Relaxed structures: In0.8125Ga0.1875As0.6875P0.3125/In0.3125Al0.6875As0.9375P0.0625 on InP(001)

Each layer is strained to the substrate's lattice, and an alloy is one quasirandom cell.

A superlattice of the two layers (Al15As40Ga5In28P8), relaxed in r2SCAN:
96
Lattice="8.3226 0 0 0 8.3226 0 0 0 35.0106" pbc="T T T"
In 4.208 8.285 0.644
In 8.278 0.006 0.736
Ga 4.17 4.211 0.744
In 0.005 4.161 0.804
P 2.205 4.168 2.115
As 2.108 0.015 2.177
As 6.136 4.243 2.264
As 6.215 8.24 2.312
In 2.128 2.147 3.686
In 2.111 6.196 3.652
Ga 6.216 6.237 3.718
In 6.213 2.087 3.763
As 8.245 6.239 5.111
As 4.241 6.252 5.172
As 0.021 2.08 5.256
As 4.153 2.073 5.326
In 8.286 4.211 6.749
In 4.198 4.211 6.787
In 0.009 8.269 6.791
In 4.145 8.273 6.829
As 2.071 4.178 8.268
P 2.076 8.299 8.294
As 6.253 4.273 8.381
As 6.238 8.21 8.403
In 2.068 2.049 9.781
In 6.262 2.096 9.822
In 2.098 6.265 9.81
Ga 6.228 6.221 9.867
P 8.236 6.244 11.148
P 4.245 6.163 11.246
P 0.008 2.076 11.269
As 4.161 2.172 11.372
In 0.02 4.204 12.664
Ga 4.148 4.258 12.705
In 4.199 8.245 12.747
In 8.281 8.279 12.661
P 2.173 4.213 14.053
As 6.162 4.275 14.149
As 2.045 8.304 14.205
As 6.278 8.209 14.32
In 2.074 2.183 15.611
In 6.251 2.133 15.655
In 2.063 6.166 15.682
Ga 6.252 6.185 15.703
As 4.254 6.222 17.117
As 4.158 2.094 17.161
As 8.322 2.216 17.236
As 8.223 6.105 17.194
In 8.282 8.312 18.644
In 4.204 4.165 18.712
Al 8.275 4.168 18.716
In 4.198 8.313 18.672
As 1.985 4.098 20.105
As 2.075 0.065 20.167
As 6.331 4.174 20.255
As 6.243 8.31 20.301
Al 2.068 2.094 21.524
Al 6.252 2.088 21.597
In 2.1 6.226 21.63
Al 6.211 6.234 21.652
As 0.028 2.079 22.928
As 4.133 2.091 22.911
P 4.252 6.235 23.041
As 8.225 6.243 23.065
Al 0.008 0.032 24.325
Al 0.008 4.128 24.321
Al 4.157 4.175 24.287
Al 4.157 8.311 24.291
As 6.246 0.102 25.627
As 6.238 4.055 25.608
As 2.085 4.169 25.678
As 2.075 8.314 25.694
Al 2.066 2.089 27.049
Al 6.253 2.089 27.054
Al 2.058 6.232 27.073
In 6.267 6.231 27.071
As 4.167 2.075 28.337
As 8.311 2.16 28.444
As 4.059 6.25 28.465
As 0.103 6.159 28.57
In 4.159 4.119 29.949
In 4.165 0.045 29.972
In 8.315 0.033 30.022
Al 0 4.125 29.955
As 1.984 4.031 31.396
As 6.331 4.161 31.431
As 2.107 0.116 31.551
As 6.209 8.313 31.602
Al 2.086 2.126 32.922
Al 6.238 2.132 32.854
In 2.125 6.188 32.877
Al 6.194 6.179 32.884
As 8.3 2.105 34.203
As 8.221 6.222 34.241
As 4.188 2.22 34.256
P 4.261 6.105 34.291
